Relaxed surfaces of La12Ni6Pb (Im-3)

Miller indices refer to the conventional cell with roughly a = 10.2 Å. A slab's termination, or an adsorbate's site, needn't be the most stable one. Unless it was free, the lattice is the bulk crystal's, which may come from another functional.

A (110) slab (48 La, 24 Ni and 4 Pb atoms), relaxed in r2SCAN:
76
Lattice="8.8821 0 0 -2.9607 16.7483 0 0 0 30.1444" pbc="T T F"
Pb 0.177 0.086 8.305
La 5.932 10.471 8.847
La 2.863 2.022 8.963
La -0.179 14.785 9.023
La 7.997 3.245 9.089
Ni 5.196 3.518 9.108
Ni -0.629 11.891 9.105
La 6.045 6.482 9.277
La 2.247 11.879 9.267
La 6.015 0.213 9.975
La 2.228 5.517 9.99
La 0.136 8.659 10.005
La 5.189 14.017 10.102
Ni -0.843 5.674 10.654
Ni 2.028 14.017 10.662
Ni 6.58 9.258 11.133
Ni 4.981 11.411 11.165
La 3.685 8.868 11.401
Ni 2.324 3.241 11.473
La 0.755 0.535 11.59
Ni 3.874 1.131 11.557
La 5.263 3.706 11.63
La -0.741 12.019 11.601
Ni 0.873 6.908 12.009
Ni 3.708 15.167 12.165
La 0.02 3.974 12.744
La 0.719 15.404 12.693
La 6.721 7.091 12.821
La 2.939 12.317 12.834
La 6.643 0.721 13.738
La 2.944 6.078 13.704
La 0.827 9.143 13.781
La 5.91 14.429 13.839
La 5.949 10.499 13.979
La 3.101 2.166 14.072
Ni 0.797 0.521 14.21
Ni 3.758 8.891 14.159
Pb 5.977 4.224 15.087
Pb -0.055 12.525 15.058
Ni 5.125 16.227 15.934
Ni 2.164 7.858 15.985
La 2.821 14.583 16.072
La -0.027 6.249 16.165
La 0.012 2.319 16.305
La 5.095 7.605 16.363
La 2.977 10.67 16.44
La -0.722 16.028 16.406
La 2.983 4.431 17.311
La -0.8 9.658 17.324
La 5.901 12.774 17.401
La 5.202 1.344 17.451
Ni 2.213 1.582 17.98
Ni 5.048 9.841 18.136
La 6.663 4.729 18.544
La 0.658 13.042 18.514
Ni 2.048 15.617 18.587
La 5.167 16.213 18.554
La 2.237 7.88 18.744
Ni 3.598 13.507 18.671
Ni 0.94 5.338 18.98
Ni -0.659 7.49 19.011
Ni 3.893 2.732 19.482
Ni 6.765 11.074 19.49
La 0.733 2.731 20.042
La 5.786 8.089 20.139
La 3.693 11.231 20.154
La -0.094 16.535 20.17
La 3.674 4.869 20.877
La -0.123 10.267 20.868
Ni 6.55 4.857 21.039
Ni 0.726 13.231 21.036
La 6.1 1.963 21.121
La -2.075 13.504 21.055
La 3.058 14.727 21.181
La -0.011 6.278 21.297
Pb 5.745 16.663 21.84

A (110) slab (24 La, 12 Ni and 2 Pb atoms), relaxed in r2SCAN with the first 14 atoms held:
38
Lattice="8.8821 0 0 -2.9607 8.3741 0 0 0 29.2403" pbc="T T F"
Ni -0.738 6.803 12.35
La 0.029 3.975 12.801
La 2.184 7.022 12.801
La 2.184 0.803 13.753
La 5.892 6.048 13.753
La 5.892 2.114 14.121
Ni 8.144 0.522 14.168
Pb 2.961 4.187 15.072
La 0.029 6.26 16.024
Ni -2.223 7.852 15.976
La 0.029 2.327 16.392
La 3.738 7.571 16.392
La 3.738 1.352 17.343
La 5.892 4.399 17.343
Pb 8.737 0.103 8.292
La 6.017 2.026 8.965
Ni 3.769 3.616 9.141
La 0.893 3.289 9.153
La 3.118 6.436 9.153
La 2.875 0.154 10.027
La 6.734 5.612 10.027
Ni 0.897 5.647 10.626
Ni 5.15 1.019 11.446
Ni 6.677 3.179 11.446
La 8.142 0.523 11.543
La 3.712 3.656 11.641
Ni 6.737 1.517 18.002
La 2.189 4.733 18.58
La -2.236 7.862 18.673
Ni -0.904 5.279 18.927
Ni 0.643 7.467 18.927
Ni 5.076 2.691 19.519
La -0.742 2.818 20.107
La 3.017 8.134 20.107
La 2.976 1.867 20.904
La 5.153 4.946 20.904
Ni 2.226 4.707 21.068
La -0.031 6.302 21.274

A (100) slab (24 La, 12 Ni and 2 Pb atoms), relaxed in r2SCAN:
38
Lattice="10.2562 0 0 0 10.2562 0 0 0 24.601" pbc="T T F"
La 0 1.636 7.941
La 0 8.621 7.941
La 1.933 5.128 8.114
La 8.324 5.128 8.114
Ni 5.128 0 8.564
Ni 0 3.805 9.522
Ni 0 6.451 9.522
La 3.349 1.887 9.604
La 6.907 1.887 9.604
La 3.349 8.369 9.604
La 6.907 8.369 9.604
Pb 5.128 5.128 9.777
Ni 1.331 0 10.027
Ni 8.926 0 10.027
Ni 5.128 0 11.041
La 0 1.887 11.651
La 1.917 5.128 11.657
La 8.34 5.128 11.657
La 0 8.369 11.651
La 3.211 0 12.944
La 7.045 0 12.944
La 5.128 3.241 12.95
La 5.128 7.015 12.95
Ni 0 5.128 13.56
Ni 3.798 5.128 14.574
Ni 6.459 5.128 14.574
Pb 0 0 14.824
La 1.779 3.241 14.997
La 8.477 3.241 14.997
La 1.779 7.015 14.997
La 8.477 7.015 14.997
Ni 5.128 1.323 15.079
Ni 5.128 8.933 15.079
Ni 0 5.128 16.037
La 3.195 0 16.487
La 7.061 0 16.487
La 5.128 3.492 16.66
La 5.128 6.764 16.66

A (111) slab (48 La, 24 Ni and 4 Pb atoms), relaxed in r2SCAN:
76
Lattice="14.5044 0 0 7.2522 12.5612 0 0 0 26.076" pbc="T T F"
La 15.793 5.085 8.172
La 11.012 8.903 8.172
La 16.709 11.134 8.172
Ni 11.325 0.582 8.322
La 8.993 2.262 8.298
Ni 2.094 2.462 8.322
La 4.714 3.642 8.298
La 8.049 6.657 8.298
Ni 8.338 9.516 8.322
La 13.697 1.938 8.625
La 20.482 10.892 8.625
La 9.335 12.292 8.625
Pb 14.504 8.374 8.773
La 12.08 5.542 9.228
La 18.17 7.69 9.228
La 13.264 11.89 9.228
Ni 4.096 1.294 9.63
Ni 11.336 2.9 9.63
Ni 6.325 8.367 9.63
Ni 8.254 0.34 10.303
Ni 3.419 5.243 10.303
Ni 10.083 6.979 10.303
La 10.901 0.569 11.035
La 2.295 2.836 11.035
La 8.561 9.156 11.035
La 6.146 2.261 11.439
La 9.473 4.192 11.439
La 6.137 6.108 11.439
Pb 0 0 11.638
La 15.507 6.342 11.573
La 12.243 8.522 11.573
La 15.763 10.258 11.573
La 13.157 3.494 12.223
Ni 11.586 5.801 12.177
Ni 18.192 7.134 12.177
La 19.405 9.647 12.223
La 10.952 11.981 12.223
Ni 13.735 12.188 12.177
La 8.6 0.693 13.853
Ni 15.274 4.56 13.899
La 3.553 4.767 13.853
La 9.604 7.101 13.853
Ni 10.817 9.615 13.899
Ni 17.423 10.948 13.899
Pb 7.252 4.187 14.438
La 13.246 6.49 14.503
La 16.765 8.226 14.503
La 13.502 10.406 14.503
La 15.61 1.926 14.637
La 8.367 10.641 14.637
La 19.536 12.556 14.637
La 4.957 1.351 15.041
La 10.856 3.618 15.041
La 5.944 7.592 15.041
Ni 13.502 3.847 15.773
Ni 18.926 9.77 15.773
Ni 11.085 11.505 15.773
Ni 10.42 1.287 16.446
Ni 3.157 2.893 16.446
Ni 8.18 8.381 16.446
La 15.745 4.858 16.848
La 10.839 9.058 16.848
La 16.929 11.206 16.848
Pb 14.504 8.374 17.303
La 8.06 2.249 17.451
La 5.17 4.457 17.451
La 8.527 5.856 17.451
La 2.538 0.545 17.778
Ni 5.158 1.725 17.754
La 12.764 1.925 17.778
Ni 10.432 3.605 17.754
Ni 6.167 7.232 17.754
La 6.455 10.091 17.778
La 12.3 5.614 17.904
La 17.997 7.845 17.904
La 13.216 11.664 17.904

A (211) slab (36 La, 18 Ni and 3 Pb atoms), relaxed in r2SCAN with the first 23 atoms held:
57
Lattice="8.8821 0 0 0 14.5044 0 0 0 28.6672" pbc="T T F"
La 8.853 1.319 12.007
La 2.99 13.553 12.219
La 2.932 8.204 12.261
La 5.951 5.933 12.473
Ni 2.223 2.722 12.762
La 5.144 2.271 12.981
Ni 3.699 10.878 13.284
La 6.698 13.185 13.531
La 0.777 10.843 13.784
Ni 0.738 13.6 13.812
La 5.951 9.523 14.121
Pb 0 7.252 14.334
La 2.932 4.981 14.546
Ni 8.144 0.904 14.856
La 8.105 3.662 14.883
La 2.184 1.319 15.137
Ni 5.183 3.626 15.383
La 3.738 12.233 15.686
Ni 6.66 11.782 15.905
La 2.932 8.572 16.194
La 5.892 0.952 16.448
La 5.951 6.301 16.406
La 0.029 13.185 16.66
La 5.894 8.463 8.125
La 0.134 6.349 8.261
Ni 8.297 9.604 8.799
La 2.234 9.479 8.948
Ni 0.876 3.833 9.408
La 3.743 5.77 9.393
La 6.858 3.477 9.591
Ni 6.81 6.293 9.727
La 3.003 2.097 9.984
La 8.799 12.317 10.238
Pb 5.933 0.076 10.392
Ni 5.019 8.213 10.525
La 5.059 11.154 10.658
La 8.121 8.653 11.094
Ni 2.055 10.801 11.225
La 0.735 5.048 11.628
Ni 3.67 4.488 11.685
La 8.147 9.457 17.039
Ni 5.212 10.016 16.982
Ni 6.827 3.703 17.442
La 0.761 5.852 17.573
La 3.823 3.351 18.009
Ni 3.863 6.292 18.142
Pb 2.949 14.428 18.275
La 0.083 2.188 18.43
La 5.879 12.407 18.683
Ni 2.072 8.212 18.94
La 2.024 11.027 19.077
La 5.139 8.734 19.274
Ni 8.006 10.671 19.259
La 6.648 5.025 19.719
Ni 0.585 4.901 19.868
La 8.748 8.155 20.407
La 2.989 6.041 20.542

A (321) slab (48 La, 24 Ni and 4 Pb atoms), relaxed in r2SCAN with the first 36 atoms held:
76
Lattice="8.8821 0 0 -2.9607 22.1559 0 0 0 25.634" pbc="T T F"
Ni 2.223 -0.002 10.759
La 2.932 15.187 10.782
La 3.738 18.879 10.975
La 5.144 0.353 11.114
Ni 6.66 10.089 11.101
Ni -2.223 18.395 11.105
La 5.892 4.06 11.226
La 2.184 2.701 11.307
Pb 2.961 6.33 11.446
La 3.738 9.96 11.585
La 0.029 8.6 11.667
Ni 8.144 2.571 11.792
La 0.777 12.308 11.779
Ni 5.183 16.422 11.788
La -0.777 15.937 11.918
Ni 3.699 12.663 12.134
La 0.029 19.629 12.111
La 5.892 21.899 12.332
La 0.029 5.004 13.302
La 5.892 7.274 13.523
Ni 2.223 14.241 13.5
La 6.698 10.966 13.716
Ni 0.738 2.177 13.842
Ni 0.738 10.482 13.846
La 5.144 14.596 13.855
La 2.184 16.944 14.049
La 5.892 18.303 13.967
Pb 2.961 20.573 14.188
La 6.698 2.047 14.327
La 2.99 0.688 14.408
La 3.738 4.395 14.52
Ni -0.738 8.509 14.529
Ni -0.738 16.814 14.533
La 2.184 8.025 14.659
Ni 6.66 4.75 14.875
La 2.99 11.717 14.852
La 3.124 20.69 7.895
La 2.874 0.722 8.182
La 3.795 4.514 8.242
La 2.311 8.391 8.5
Ni 3.905 18.192 8.536
La -1.019 10.777 8.567
La 3.072 12.091 8.647
Ni 6.328 4.487 8.698
Ni -0.293 8.124 8.796
La 0.922 17.727 8.768
La 5.975 16.335 8.949
Pb 0 14.208 8.982
Ni 4.871 2.349 9.131
Ni 4.816 10.228 9.102
La -2.159 20.103 9.072
La 7.957 1.799 9.171
La 0.016 5.447 9.307
La 5.867 7.628 9.429
Ni 0.924 20.459 9.405
La 5.936 12.914 10.64
La -0.015 13.989 14.994
Ni 4.997 6.445 16.229
La 0.055 19.276 16.205
La 5.905 21.457 16.327
Ni 4.011 2.398 16.503
La 0.925 2.948 16.463
Ni 1.105 16.676 16.532
La -0.802 6.801 16.562
La -0.054 10.568 16.685
Pb 5.921 12.696 16.652
Ni 6.215 18.78 16.838
Ni 2.554 0.261 16.936
La 5 9.177 16.866
La 2.85 14.813 16.987
Ni 2.016 8.712 17.097
La -1.941 16.127 17.067
La 3.61 18.513 17.134
La 5.087 0.234 17.392
La 6.008 4.026 17.452
La 2.798 6.213 17.739

A (310) slab (48 La, 24 Ni and 4 Pb atoms), relaxed in r2SCAN with the first 37 atoms held:
76
Lattice="10.2562 0 0 -5.1281 16.2164 0 0 0 30.1222" pbc="T T F"
La 3.262 1.016 12.014
La 6.994 1.016 12.014
La 0 13.76 12.275
La 3.212 8.257 12.408
La 7.045 8.257 12.408
La 0 2.85 12.572
Ni 5.128 6.082 13.031
Ni 5.128 10.139 13.035
Ni -1.279 11.352 13.439
Ni 1.279 11.352 13.439
Ni 0 0.404 13.848
Ni 5.128 12.564 13.844
La 5.128 3.637 14.307
La -3.212 14.446 14.471
La 3.212 14.446 14.471
La 0 8.943 14.604
La 1.866 5.471 14.865
La 8.39 5.471 14.865
Pb 5.128 0 15.061
La -3.262 10.745 15.258
La 3.262 10.745 15.258
La 5.128 7.273 15.519
La 1.916 1.77 15.651
La 8.34 1.77 15.651
La 0 12.58 15.816
Ni 0 3.652 16.278
Ni 5.128 15.812 16.274
Ni 3.85 4.865 16.683
Ni 6.407 4.865 16.683
Ni 0 6.078 17.087
Ni 0 10.134 17.091
La 5.128 13.367 17.55
La -1.916 7.96 17.714
La 1.916 7.96 17.714
La 5.128 2.457 17.847
La -1.866 15.201 18.108
La 1.866 15.201 18.108
La 0 0.504 8.194
La 3.464 2.061 8.495
La 6.792 2.061 8.495
Pb 5.128 13.433 8.922
La -1.95 14.536 9.143
La 1.95 14.536 9.143
La 0 4.196 9.219
Ni 5.128 0.233 9.945
Ni 0 12.598 10.041
Ni 1.347 2.056 10.138
Ni 8.909 2.056 10.138
Ni 5.128 2.764 10.832
Ni 5.128 6.934 10.78
La 3.255 4.818 11.123
La 7.001 4.818 11.123
La 0 10.102 11.114
La -3.3 11.965 11.517
La 3.3 11.965 11.517
La 5.128 15.535 11.502
Pb 0 6.499 11.863
Pb 5.128 9.697 18.231
La 1.883 4.293 18.512
La 8.373 4.293 18.512
La 0 0.711 18.664
La 5.128 6.152 19.023
La -1.865 11.392 19.002
La 1.865 11.392 19.002
Ni 0 9.29 19.349
Ni 0 13.478 19.278
Ni -3.772 14.024 19.966
Ni 3.772 14.024 19.966
Ni 5.128 3.63 20.106
Ni 0 16.053 20.139
La 3.241 1.648 20.927
La 7.016 1.648 20.927
La 5.128 11.886 20.929
La -1.68 14.157 21.62
La 1.68 14.157 21.62
La 5.128 15.572 21.794

A (411) slab (60 La, 30 Ni and 5 Pb atoms), relaxed in r2SCAN with the first 49 atoms held:
95
Lattice="14.5044 0 0 -7.2522 15.3843 0 0 0 29.8029" pbc="T T F"
La -3.662 11.068 12.167
Ni -0.904 11.113 12.183
La 5.933 5.733 12.313
La 4.981 1.9 12.385
Ni 10.878 0.426 12.487
Ni -3.626 8.121 12.481
Pb 7.252 11.966 12.484
La 2.271 6.647 12.583
La 1.319 2.814 12.655
Ni 0.904 12.818 12.785
La 3.662 12.863 12.801
Ni -2.722 14.532 13.391
La -1.319 5.301 13.534
La 4.981 9.202 13.486
La 8.204 0.034 13.705
La 6.301 15.351 13.681
La 9.523 6.182 13.899
La 1.319 10.083 13.851
Ni 2.722 0.852 13.994
La 10.843 2.522 14.584
Ni -0.904 2.566 14.6
La -1.319 12.571 14.731
La -2.271 8.737 14.803
Pb 7.252 3.419 14.901
Ni 3.626 7.264 14.905
Ni 3.626 14.958 14.898
La -4.981 13.485 15
La 8.572 9.651 15.072
Ni 0.904 4.271 15.203
La 3.662 4.316 15.219
Ni -2.722 5.985 15.809
La 4.981 0.656 15.904
La 5.933 12.139 15.952
La 6.301 6.804 16.098
La 0.952 6.871 16.122
La 1.319 1.536 16.269
La 2.271 13.019 16.317
Ni 9.974 7.69 16.412
La 3.59 9.359 17.002
Ni 6.348 9.404 17.017
La -1.319 4.024 17.148
La 12.233 0.19 17.22
Ni 3.626 6.411 17.316
Pb 0 10.256 17.319
Ni -3.626 14.101 17.322
La 9.523 4.938 17.418
La 8.572 1.104 17.49
Ni 8.156 11.109 17.62
La -3.59 11.153 17.636
La 8.671 4.36 8.269
La 5.947 6.586 8.871
La 6.487 1.543 9.045
Ni 9.667 2.278 9.4
La 2.316 7.711 9.355
La 3.391 3.94 9.681
Ni 6.272 4.042 9.919
Ni 3.937 1.08 10.232
Ni -3.574 8.954 10.203
La 4.924 10.522 10.178
Pb 0.079 5.196 10.311
La 11.12 6.178 10.344
La 1.124 11.508 10.288
La 2.4 15.103 10.271
Ni 8.248 5.844 10.597
La 12.363 2.379 10.932
Ni 4.689 7.884 10.88
La 8.278 8.583 11.122
La -1.402 13.885 11.122
La -0.976 8.548 11.169
Ni 2.687 9.522 11.43
La -5.138 14.804 11.488
La 8.691 3.245 11.626
La 5.813 3.592 18.177
La -2.115 7.417 18.315
Ni 4.565 12.7 18.373
La -6.276 13.674 18.633
La 8.654 8.336 18.681
La -1.026 13.638 18.681
La 2.141 4.458 18.871
Ni 2.564 14.338 18.923
Ni 6.257 0.993 19.206
La 3.385 0.659 19.459
Pb -0.079 1.642 19.492
La 4.852 7.119 19.532
La 6.129 10.713 19.515
Ni 10.568 5.758 19.57
La 2.328 11.699 19.624
Ni -3.678 13.268 19.6
Ni 8.233 2.796 19.884
La 11.114 2.897 20.122
Ni 4.838 4.559 20.403
La 4.936 14.511 20.448
La 8.017 5.294 20.758
La 8.557 0.251 20.932
La 5.834 2.478 21.534
